Relaxed surfaces of SrK2Al4Si4 (I4/mmm)

Miller indices refer to the conventional cell with roughly a = 4.2 Å, c = 28.2 Å. A slab's termination, or an adsorbate's site, needn't be the most stable one. Unless it was free, the lattice is the bulk crystal's, which may come from another functional.

A (001) slab (4 Al, 2 K, 4 Si and 1 Sr atoms), relaxed in RPBE:
11
Lattice="4.4251 0 0 0 4.4251 0 0 0 26.5709" pbc="T T F"
K 0 0 7.697
Si 2.213 2.213 9.264
Al 2.213 0 10.611
Al 0 2.213 10.611
Si 0 0 12.02
Sr 2.213 2.213 13.285
Si 0 0 14.551
Al 2.213 0 15.96
Al 0 2.213 15.96
Si 2.213 2.213 17.307
K 0 0 18.874

A (001) slab with H added as an adsorbate (8 Al, 1 H, 4 K, 8 Si and 2 Sr atoms), relaxed in RPBE with the first 14 atoms held:
23
Lattice="4.4251 4.4251 0 -4.4251 4.4251 0 0 0 26.5709" pbc="T T F"
K 0 0 6.447
K 0 4.425 6.447
Si -2.213 2.213 8.014
Si 2.213 2.213 8.014
Al 0 2.213 9.361
Al -2.213 4.425 9.361
Al 2.213 4.425 9.361
Al 0 6.638 9.361
Si 0 0 10.77
Si 0 4.425 10.77
Sr -2.213 2.213 12.035
Sr 2.213 2.213 12.035
Si 0 0 13.301
Si 0 4.425 13.301
Al -0.06 2.213 14.689
Al -2.213 4.365 14.689
Al 2.213 4.485 14.689
Al 0.06 6.638 14.689
Si 2.213 2.213 15.799
Si -2.213 2.213 16.089
H 2.213 2.213 17.377
K 0 0 17.623
K 0 4.425 17.623

A (001) slab with H added as an adsorbate (8 Al, 1 H, 4 K, 8 Si and 2 Sr atoms), relaxed in RPBE with the first 14 atoms held:
23
Lattice="4.4251 4.4251 0 -4.4251 4.4251 0 0 0 26.5709" pbc="T T F"
K 0 0 6.447
K 0 4.425 6.447
Si -2.213 2.213 8.014
Si 2.213 2.213 8.014
Al 0 2.213 9.361
Al -2.213 4.425 9.361
Al 2.213 4.425 9.361
Al 0 6.638 9.361
Si 0 0 10.77
Si 0 4.425 10.77
Sr -2.213 2.213 12.035
Sr 2.213 2.213 12.035
Si 0 0 13.301
Si 0 4.425 13.301
Al 0.008 2.212 14.72
Al -2.213 4.428 14.727
Al 2.213 4.414 14.711
Al -0.008 6.637 14.72
Si 2.213 2.225 16.023
Si 2.213 6.616 16.032
K -4.291 4.368 18.164
K -0.135 4.368 18.164
H -2.213 5.164 19.374

A (001) slab with H added as an adsorbate (8 Al, 1 H, 4 K, 8 Si and 2 Sr atoms), relaxed in RPBE with the first 14 atoms held:
23
Lattice="4.4251 4.4251 0 -4.4251 4.4251 0 0 0 26.5709" pbc="T T F"
K 0 0 6.447
K 0 4.425 6.447
Si -2.213 2.213 8.014
Si 2.213 2.213 8.014
Al 0 2.213 9.361
Al -2.213 4.425 9.361
Al 2.213 4.425 9.361
Al 0 6.638 9.361
Si 0 0 10.77
Si 0 4.425 10.77
Sr -2.213 2.213 12.035
Sr 2.213 2.213 12.035
Si 0 0 13.301
Si 0 4.425 13.301
Al 0.006 2.213 14.737
Al -2.212 4.431 14.737
Al 2.21 4.409 14.728
Al -0.016 6.635 14.728
Si 2.214 2.214 16.034
Si 2.197 6.622 16.057
K 4.399 4.399 18.085
K -0.227 4.198 18.327
H 1.605 1.605 19.319

A (001) slab with OH added as an adsorbate (8 Al, 1 H, 4 K, 1 O, 8 Si and 2 Sr atoms), relaxed in RPBE with the first 14 atoms held:
24
Lattice="4.4251 4.4251 0 -4.4251 4.4251 0 0 0 26.5709" pbc="T T F"
K 0 0 6.447
K 0 4.425 6.447
Si -2.213 2.213 8.014
Si 2.213 2.213 8.014
Al 0 2.213 9.361
Al -2.213 4.425 9.361
Al 2.213 4.425 9.361
Al 0 6.638 9.361
Si 0 0 10.77
Si 0 4.425 10.77
Sr -2.213 2.213 12.035
Sr 2.213 2.213 12.035
Si 0 0 13.301
Si 0 4.425 13.301
Al 0.001 2.213 14.733
Al -2.213 4.426 14.735
Al 2.213 4.425 14.727
Al -0.001 6.638 14.733
Si 2.213 2.229 16.042
Si 2.213 6.623 16.046
K -4.204 4.42 18.246
K -0.221 4.42 18.246
O -2.213 4.499 19.732
H -2.213 4.511 20.7

A (001) slab with OH added as an adsorbate (8 Al, 1 H, 4 K, 1 O, 8 Si and 2 Sr atoms), relaxed in RPBE with the first 14 atoms held:
24
Lattice="4.4251 4.4251 0 -4.4251 4.4251 0 0 0 26.5709" pbc="T T F"
K 0 0 6.447
K 0 4.425 6.447
Si -2.213 2.213 8.014
Si 2.213 2.213 8.014
Al 0 2.213 9.361
Al -2.213 4.425 9.361
Al 2.213 4.425 9.361
Al 0 6.638 9.361
Si 0 0 10.77
Si 0 4.425 10.77
Sr -2.213 2.213 12.035
Sr 2.213 2.213 12.035
Si 0 0 13.301
Si 0 4.425 13.301
Al 0.005 2.216 14.738
Al -2.209 4.43 14.738
Al 2.209 4.415 14.731
Al -0.01 6.635 14.731
Si 2.216 2.216 16.036
Si 2.199 6.625 16.062
K 4.421 4.421 18.09
K -0.323 4.102 18.489
O 1.507 1.507 19.491
H 1.564 1.564 20.46

A (001) slab (8 Al, 4 K, 8 Si and 2 Sr atoms), relaxed in RPBE with the first 14 atoms held:
22
Lattice="4.4251 4.4251 0 -4.4251 4.4251 0 0 0 26.5709" pbc="T T F"
K 0 0 6.447
K 0 4.425 6.447
Si -2.213 2.213 8.014
Si 2.213 2.213 8.014
Al 0 2.213 9.361
Al -2.213 4.425 9.361
Al 2.213 4.425 9.361
Al 0 6.638 9.361
Si 0 0 10.77
Si 0 4.425 10.77
Sr -2.213 2.213 12.035
Sr 2.213 2.213 12.035
Si 0 0 13.301
Si 0 4.425 13.301
Al 0 2.213 14.72
Al -2.213 4.425 14.72
Al 2.213 4.425 14.72
Al 0 6.638 14.72
Si -2.213 2.212 16.066
Si 2.213 2.213 16.065
K -4.424 4.425 17.666
K -0.001 4.425 17.666
